Relaxed surfaces of Sr4GeTi2O10 (I4/mmm)

Miller indices refer to the conventional cell with roughly a = 3.9 Å, c = 27.9 Å. A slab's termination, or an adsorbate's site, needn't be the most stable one. Unless it was free, the lattice is the bulk crystal's, which may come from another functional.

A (001) slab (1 Ge, 10 O, 4 Sr and 2 Ti atoms), relaxed in r2SCAN:
17
Lattice="3.884 0 0 0 3.884 0 0 0 27.0218" pbc="T T F"
O 0 0 7.715
Sr 1.942 1.942 7.915
Ti 0 0 9.622
O 1.942 0 9.656
O 0 1.942 9.656
O 0 0 11.651
Sr 1.942 1.942 11.673
Ge 0 0 13.511
O 1.942 0 13.511
O 0 1.942 13.511
Sr 1.942 1.942 15.349
O 0 0 15.371
Ti 0 0 17.399
O 1.942 0 17.366
O 0 1.942 17.366
Sr 1.942 1.942 19.107
O 0 0 19.307

A (001) slab with CO added as an adsorbate (1 C, 4 Ge, 41 O, 16 Sr and 8 Ti atoms), relaxed in r2SCAN with the first 40 atoms held:
70
Lattice="7.768 0 0 0 7.768 0 0 0 27.0218" pbc="T T F"
O 0 0 6.465
O 3.884 0 6.465
O 0 3.884 6.465
O 3.884 3.884 6.465
Sr 1.942 1.942 6.665
Sr 5.826 1.942 6.665
Sr 1.942 5.826 6.665
Sr 5.826 5.826 6.665
Ti 0 0 8.372
O 1.942 0 8.406
Ti 3.884 0 8.372
O 5.826 0 8.406
O 0 1.942 8.406
O 3.884 1.942 8.406
Ti 0 3.884 8.372
O 1.942 3.884 8.406
Ti 3.884 3.884 8.372
O 5.826 3.884 8.406
O 0 5.826 8.406
O 3.884 5.826 8.406
O 0 0 10.401
O 3.884 0 10.401
Sr 1.942 1.942 10.423
Sr 5.826 1.942 10.423
O 0 3.884 10.401
O 3.884 3.884 10.401
Sr 1.942 5.826 10.423
Sr 5.826 5.826 10.423
Ge 0 0 12.261
O 1.942 0 12.261
Ge 3.884 0 12.261
O 5.826 0 12.261
O 0 1.942 12.261
O 3.884 1.942 12.261
Ge 0 3.884 12.261
O 1.942 3.884 12.261
Ge 3.884 3.884 12.261
O 5.826 3.884 12.261
O 0 5.826 12.261
O 3.884 5.826 12.261
O 7.726 0.054 14.135
Sr 1.978 1.981 14.125
Sr 5.788 1.976 14.118
O 0.002 3.844 14.118
O 3.881 3.889 14.112
Sr 1.982 5.788 14.118
Sr 5.789 5.785 14.118
O 3.918 7.766 14.122
O 7.676 5.849 16.039
Ti 0.016 7.752 15.979
O 3.815 1.944 16.105
O 5.82 3.795 16.1
O 1.942 3.947 16.105
O 3.965 5.825 16.126
O 1.917 7.685 16.065
Ti 3.884 0.018 16.201
Ti 3.889 3.889 16.176
Ti 7.761 3.891 16.195
O 5.865 0.077 16.276
O 0.067 1.899 16.284
Sr 2.032 5.757 17.911
O 3.758 0.017 18.039
Sr 1.904 1.928 18.007
Sr 5.72 2.067 17.999
O 7.758 4.032 18.024
Sr 5.871 5.893 17.98
O 3.88 3.876 18.07
O 0.294 7.434 18.263
C 7.268 0.199 19.219
O 7.689 1.299 19.673

A (001) slab with CO added as an adsorbate (1 C, 4 Ge, 41 O, 16 Sr and 8 Ti atoms), relaxed in r2SCAN with the first 40 atoms held:
70
Lattice="7.768 0 0 0 7.768 0 0 0 27.0218" pbc="T T F"
O 0 0 6.465
O 3.884 0 6.465
O 0 3.884 6.465
O 3.884 3.884 6.465
Sr 1.942 1.942 6.665
Sr 5.826 1.942 6.665
Sr 1.942 5.826 6.665
Sr 5.826 5.826 6.665
Ti 0 0 8.372
O 1.942 0 8.406
Ti 3.884 0 8.372
O 5.826 0 8.406
O 0 1.942 8.406
O 3.884 1.942 8.406
Ti 0 3.884 8.372
O 1.942 3.884 8.406
Ti 3.884 3.884 8.372
O 5.826 3.884 8.406
O 0 5.826 8.406
O 3.884 5.826 8.406
O 0 0 10.401
O 3.884 0 10.401
Sr 1.942 1.942 10.423
Sr 5.826 1.942 10.423
O 0 3.884 10.401
O 3.884 3.884 10.401
Sr 1.942 5.826 10.423
Sr 5.826 5.826 10.423
Ge 0 0 12.261
O 1.942 0 12.261
Ge 3.884 0 12.261
O 5.826 0 12.261
O 0 1.942 12.261
O 3.884 1.942 12.261
Ge 0 3.884 12.261
O 1.942 3.884 12.261
Ge 3.884 3.884 12.261
O 5.826 3.884 12.261
O 0 5.826 12.261
O 3.884 5.826 12.261
Sr 1.935 1.948 14.101
Sr 5.832 1.947 14.103
O 0.001 3.886 14.118
O 3.884 3.887 14.119
Sr 1.935 5.82 14.103
Sr 5.832 5.82 14.101
O 0.003 7.767 14.12
O 3.881 7.766 14.126
O 5.822 0.012 16.116
O 0.013 1.941 16.109
O 3.87 1.938 16.112
O 1.942 3.893 16.113
O 5.826 3.87 16.109
O 3.897 5.829 16.125
O 7.752 5.826 16.117
O 1.946 7.754 16.13
Ti 3.88 7.766 16.124
Ti 7.766 0 16.156
Ti 3.882 3.882 16.152
Ti 7.765 3.884 16.153
Sr 5.822 1.941 17.867
Sr 1.938 1.952 17.863
Sr 1.94 5.815 17.886
Sr 5.826 5.823 17.862
O 3.89 3.875 18.049
O 3.906 0.021 18.076
O 7.759 0.01 18.053
O 7.765 3.878 18.053
C 2.873 7.299 20.206
O 3.191 0.395 20.873

A (001) slab (4 Ge, 40 O, 16 Sr and 8 Ti atoms), relaxed in r2SCAN with the first 40 atoms held:
68
Lattice="7.768 0 0 0 7.768 0 0 0 27.0218" pbc="T T F"
O 0 0 6.465
O 3.884 0 6.465
O 0 3.884 6.465
O 3.884 3.884 6.465
Sr 1.942 1.942 6.665
Sr 5.826 1.942 6.665
Sr 1.942 5.826 6.665
Sr 5.826 5.826 6.665
Ti 0 0 8.372
O 1.942 0 8.406
Ti 3.884 0 8.372
O 5.826 0 8.406
O 0 1.942 8.406
O 3.884 1.942 8.406
Ti 0 3.884 8.372
O 1.942 3.884 8.406
Ti 3.884 3.884 8.372
O 5.826 3.884 8.406
O 0 5.826 8.406
O 3.884 5.826 8.406
O 0 0 10.401
O 3.884 0 10.401
Sr 1.942 1.942 10.423
Sr 5.826 1.942 10.423
O 0 3.884 10.401
O 3.884 3.884 10.401
Sr 1.942 5.826 10.423
Sr 5.826 5.826 10.423
Ge 0 0 12.261
O 1.942 0 12.261
Ge 3.884 0 12.261
O 5.826 0 12.261
O 0 1.942 12.261
O 3.884 1.942 12.261
Ge 0 3.884 12.261
O 1.942 3.884 12.261
Ge 3.884 3.884 12.261
O 5.826 3.884 12.261
O 0 5.826 12.261
O 3.884 5.826 12.261
Sr 1.945 1.939 14.099
Sr 5.83 1.94 14.1
O 0.003 3.881 14.121
O 3.885 3.881 14.12
Sr 1.944 5.824 14.098
Sr 5.829 5.825 14.099
O 0.002 7.763 14.122
O 3.886 7.764 14.121
O 1.947 0.021 16.119
O 3.921 1.933 16.117
O 7.741 1.933 16.118
O 1.946 3.842 16.117
O 5.831 3.904 16.116
O 0.035 5.817 16.12
O 3.858 5.818 16.116
O 5.831 7.727 16.119
Ti 0.006 3.883 16.151
Ti 3.89 3.881 16.151
Ti 0.005 7.766 16.153
Ti 3.888 7.765 16.151
Sr 1.947 1.938 17.861
Sr 5.835 1.936 17.86
Sr 1.951 5.819 17.863
Sr 5.831 5.822 17.861
O 0.007 3.872 18.059
O 3.889 3.876 18.059
O 0.007 7.758 18.062
O 3.891 7.757 18.06

A (001) slab (4 Ge, 40 O, 16 Sr and 8 Ti atoms), relaxed in HSE06+D4 with the first 40 atoms held:
68
Lattice="7.768 0 0 0 7.768 0 0 0 27.0218" pbc="T T F"
O 0 0 6.465
O 3.884 0 6.465
O 0 3.884 6.465
O 3.884 3.884 6.465
Sr 1.942 1.942 6.665
Sr 5.826 1.942 6.665
Sr 1.942 5.826 6.665
Sr 5.826 5.826 6.665
Ti 0 0 8.372
O 1.942 0 8.406
Ti 3.884 0 8.372
O 5.826 0 8.406
O 0 1.942 8.406
O 3.884 1.942 8.406
Ti 0 3.884 8.372
O 1.942 3.884 8.406
Ti 3.884 3.884 8.372
O 5.826 3.884 8.406
O 0 5.826 8.406
O 3.884 5.826 8.406
O 0 0 10.401
O 3.884 0 10.401
Sr 1.942 1.942 10.423
Sr 5.826 1.942 10.423
O 0 3.884 10.401
O 3.884 3.884 10.401
Sr 1.942 5.826 10.423
Sr 5.826 5.826 10.423
Ge 0 0 12.261
O 1.942 0 12.261
Ge 3.884 0 12.261
O 5.826 0 12.261
O 0 1.942 12.261
O 3.884 1.942 12.261
Ge 0 3.884 12.261
O 1.942 3.884 12.261
Ge 3.884 3.884 12.261
O 5.826 3.884 12.261
O 0 5.826 12.261
O 3.884 5.826 12.261
O 0 0 14.103
O 3.884 0 14.103
Sr 1.942 1.942 14.074
Sr 5.826 1.942 14.074
O 0 3.884 14.103
O 3.884 3.884 14.103
Sr 1.942 5.826 14.074
Sr 5.826 5.826 14.074
Ti 0 0 16.108
O 1.942 0 16.071
Ti 3.884 0 16.108
O 5.826 0 16.071
O 0 1.942 16.071
O 3.884 1.942 16.071
Ti 0 3.884 16.108
O 1.942 3.884 16.071
Ti 3.884 3.884 16.108
O 5.826 3.884 16.071
O 0 5.826 16.071
O 3.884 5.826 16.071
Sr 1.942 1.942 17.789
Sr 5.826 1.942 17.789
Sr 1.942 5.826 17.789
Sr 5.826 5.826 17.789
O 0 0 17.992
O 3.884 0 17.992
O 0 3.884 17.992
O 3.884 3.884 17.992

A (001) slab with CO added as an adsorbate (1 C, 4 Ge, 41 O, 16 Sr and 8 Ti atoms), relaxed in HSE06+D4 with the first 40 atoms held:
70
Lattice="7.768 0 0 0 7.768 0 0 0 27.0218" pbc="T T F"
O 0 0 6.465
O 3.884 0 6.465
O 0 3.884 6.465
O 3.884 3.884 6.465
Sr 1.942 1.942 6.665
Sr 5.826 1.942 6.665
Sr 1.942 5.826 6.665
Sr 5.826 5.826 6.665
Ti 0 0 8.372
O 1.942 0 8.406
Ti 3.884 0 8.372
O 5.826 0 8.406
O 0 1.942 8.406
O 3.884 1.942 8.406
Ti 0 3.884 8.372
O 1.942 3.884 8.406
Ti 3.884 3.884 8.372
O 5.826 3.884 8.406
O 0 5.826 8.406
O 3.884 5.826 8.406
O 0 0 10.401
O 3.884 0 10.401
Sr 1.942 1.942 10.423
Sr 5.826 1.942 10.423
O 0 3.884 10.401
O 3.884 3.884 10.401
Sr 1.942 5.826 10.423
Sr 5.826 5.826 10.423
Ge 0 0 12.261
O 1.942 0 12.261
Ge 3.884 0 12.261
O 5.826 0 12.261
O 0 1.942 12.261
O 3.884 1.942 12.261
Ge 0 3.884 12.261
O 1.942 3.884 12.261
Ge 3.884 3.884 12.261
O 5.826 3.884 12.261
O 0 5.826 12.261
O 3.884 5.826 12.261
O 7.725 0.059 14.115
Sr 1.982 1.98 14.098
Sr 5.789 1.979 14.092
O 0.001 3.838 14.101
O 3.881 3.889 14.095
Sr 1.984 5.787 14.094
Sr 5.787 5.789 14.095
O 3.918 7.764 14.103
Ti 0.016 7.755 15.941
O 7.725 5.85 15.983
O 1.914 7.736 16.018
O 3.862 1.943 16.056
O 5.82 3.839 16.058
O 1.943 3.902 16.063
Ti 3.888 3.888 16.133
Ti 7.761 3.895 16.147
O 3.919 5.823 16.076
Ti 3.882 0.017 16.156
O 5.867 0.03 16.222
O 0.022 1.896 16.244
Sr 2.026 5.754 17.843
Sr 1.902 1.927 17.93
Sr 5.718 2.065 17.925
Sr 5.872 5.886 17.912
O 3.759 0.018 17.971
O 3.879 3.874 18.003
O 7.761 4.043 17.956
O 0.297 7.431 18.185
C 7.271 0.195 19.125
O 7.689 1.286 19.585
